Relaxed crystal structures

RbCdF3 (Pm-3m), relaxed in r2SCAN+rVV10:
{"group": "Pm-3m", "cell": {"a": 4.392}, "sites": [["Rb", "1a", 0, 0, 0], ["Cd", "1b", 0.5, 0.5, 0.5], ["F", "3c", 0, 0.5, 0.5]]}

RbBF4 (F-43m), relaxed in r2SCAN+rVV10:
{"group": "F-43m", "cell": {"a": 7.258}, "sites": [["Rb", "4b", 0.5, 0.5, 0.5], ["B", "4a", 0, 0, 0], ["F", "16e", 0.1113, 0.1113, 0.1113]]}

RbBe2F5 (P321), relaxed in r2SCAN+rVV10:
{"group": "P321", "cell": {"a": 4.639, "c": 5.906}, "sites": [["Rb", "1b", 0, 0, 0.5], ["Be", "2d", "1/3", "2/3", 0.0967], ["F", "2d", "1/3", "2/3", 0.3483], ["F", "3e", 0.3731, 0, 0]]}

RbBF4 (I41/amd), relaxed in r2SCAN+rVV10:
{"group": "I4_1/amd", "origin": 2, "cell": {"a": 7.509, "c": 6.926}, "sites": [["Rb", "4a", 0, 0.75, 0.125], ["B", "4b", 0, 0.25, 0.375], ["F", "16h", 0, 0.0982, 0.2571]]}

RbB2F7 (Imm2), relaxed in r2SCAN+rVV10:
{"group": "Imm2", "cell": {"a": 5.285, "b": 7.234, "c": 8.44}, "sites": [["Rb", "2a", 0, 0, 0.629], ["B", "4d", 0, 0.193, 0.0169], ["F", "2a", 0, 0, 0.0984], ["F", "4d", 0, 0.313, 0.1413], ["F", "8e", 0.2156, 0.2003, 0.9282]]}

RbB2F7 (P1), relaxed in r2SCAN+rVV10:
{"group": "P1", "cell": {"a": 5.454, "b": 6.573, "c": 5.036, "alpha": 83.15, "beta": 61.05, "gamma": 68.2}, "sites": [["Rb", "1a", 0.4071, 0.6393, 0.5829], ["B", "1a", 0.9628, 0.2708, 0.9273], ["B", "1a", 0.8988, 0.9195, 0.2819], ["F", "1a", 0.7964, 0.1679, 0.2342], ["F", "1a", 0.7288, 0.4437, 0.9208], ["F", "1a", 0.751, 0.9039, 0.5865], ["F", "1a", 0.15, 0.3353, 0.9741], ["F", "1a", 1.1023, 0.1115, 0.7003], ["F", "1a", 0.8178, 0.8263, 0.1223], ["F", "1a", 0.2049, 0.85, 0.1625]]}

RbB2F7 (P1), relaxed in r2SCAN+rVV10:
{"group": "P1", "cell": {"a": 6.959, "b": 7.026, "c": 4.695, "alpha": 64.56, "beta": 45.83, "gamma": 59}, "sites": [["Rb", "1a", 0.4071, 0.6393, 0.5829], ["B", "1a", 0.9608, 0.2734, 0.8905], ["B", "1a", 0.803, 0.9013, 0.4351], ["F", "1a", 0.7917, 0.1458, 0.3251], ["F", "1a", 0.7532, 0.4122, 0.8456], ["F", "1a", 0.5701, 0.8911, 0.8226], ["F", "1a", 0.0506, 0.3845, 0.9341], ["F", "1a", 0.1689, 0.1166, 0.6345], ["F", "1a", 0.7967, 0.8657, 0.1767], ["F", "1a", 0.0575, 0.7743, 0.3713]]}

RbB2F7 (C2), relaxed in r2SCAN+rVV10:
{"group": "C2", "cell": {"a": 9.934, "b": 4.788, "c": 7.375, "beta": 120.79}, "sites": [["Rb", "2b", 0, 0.47, 0.5], ["B", "4c", 0.0992, 0.0383, 0.2151], ["F", "2a", 0, 0.1889, 0], ["F", "4c", 0.1979, 0.2439, 0.3444], ["F", "4c", 0.1739, 0.825, 0.1819], ["F", "4c", 0.9935, 0.9571, 0.2722]]}

RbAsF6 (R-3), relaxed in r2SCAN+rVV10:
{"group": "R-3", "cell": {"a": 7.34, "c": 7.356}, "sites": [["Rb", "3b", 0, 0, 0.5], ["As", "3a", 0, 0, 0], ["F", "18f", 0.158, 0.2144, 0.138]]}

RbB2F7 (P1), relaxed in r2SCAN+rVV10:
{"group": "P1", "cell": {"a": 5.757, "b": 6.941, "c": 7.389, "alpha": 100.76, "beta": 92.42, "gamma": 94.13}, "sites": [["Rb", "1a", 0, 0, 0], ["Rb", "1a", 0.4327, 0.6347, 0.5043], ["B", "1a", 0.0196, 0.9707, 0.5152], ["B", "1a", 0.4911, 0.6346, 0.9721], ["B", "1a", 0.5214, 0.2797, 0.0961], ["B", "1a", 0.873, 0.3403, 0.6204], ["F", "1a", 0.0576, 0.8604, 0.346], ["F", "1a", 0.206, 0.9812, 0.6399], ["F", "1a", 0.2819, 0.6742, 0.8992], ["F", "1a", 0.3386, 0.3056, 0.2095], ["F", "1a", 0.474, 0.4074, 0.9498], ["F", "1a", 0.5138, 0.0926, 0.9946], ["F", "1a", 0.5309, 0.7102, 0.1556], ["F", "1a", 0.6419, 0.2972, 0.5752], ["F", "1a", 0.6737, 0.6751, 0.8683], ["F", "1a", 0.7336, 0.3463, 0.1807], ["F", "1a", 0.8136, 0.9161, 0.5855], ["F", "1a", 0.9444, 0.3109, 0.7898], ["F", "1a", 0.9624, 0.5104, 0.5742], ["F", "1a", 0.998, 0.177, 0.4797]]}

RbB2F7 (Pc), relaxed in r2SCAN+rVV10:
{"group": "Pc", "cell": {"a": 4.996, "b": 4.648, "c": 12.743, "beta": 109.24}, "sites": [["Rb", "2a", 0, 0.6798, 0], ["B", "2a", 0.4537, 0.9634, 0.3127], ["B", "2a", 0.6036, 0.0962, 0.1253], ["F", "2a", 0.5905, 0.1611, 0.2413], ["F", "2a", 0.6814, 0.8077, 0.3772], ["F", "2a", 0.8428, 0.2284, 0.1209], ["F", "2a", 0.3639, 0.1649, 0.3715], ["F", "2a", 0.2474, 0.8069, 0.2401], ["F", "2a", 0.6126, 0.8023, 0.1174], ["F", "2a", 0.3575, 0.2084, 0.0525]]}
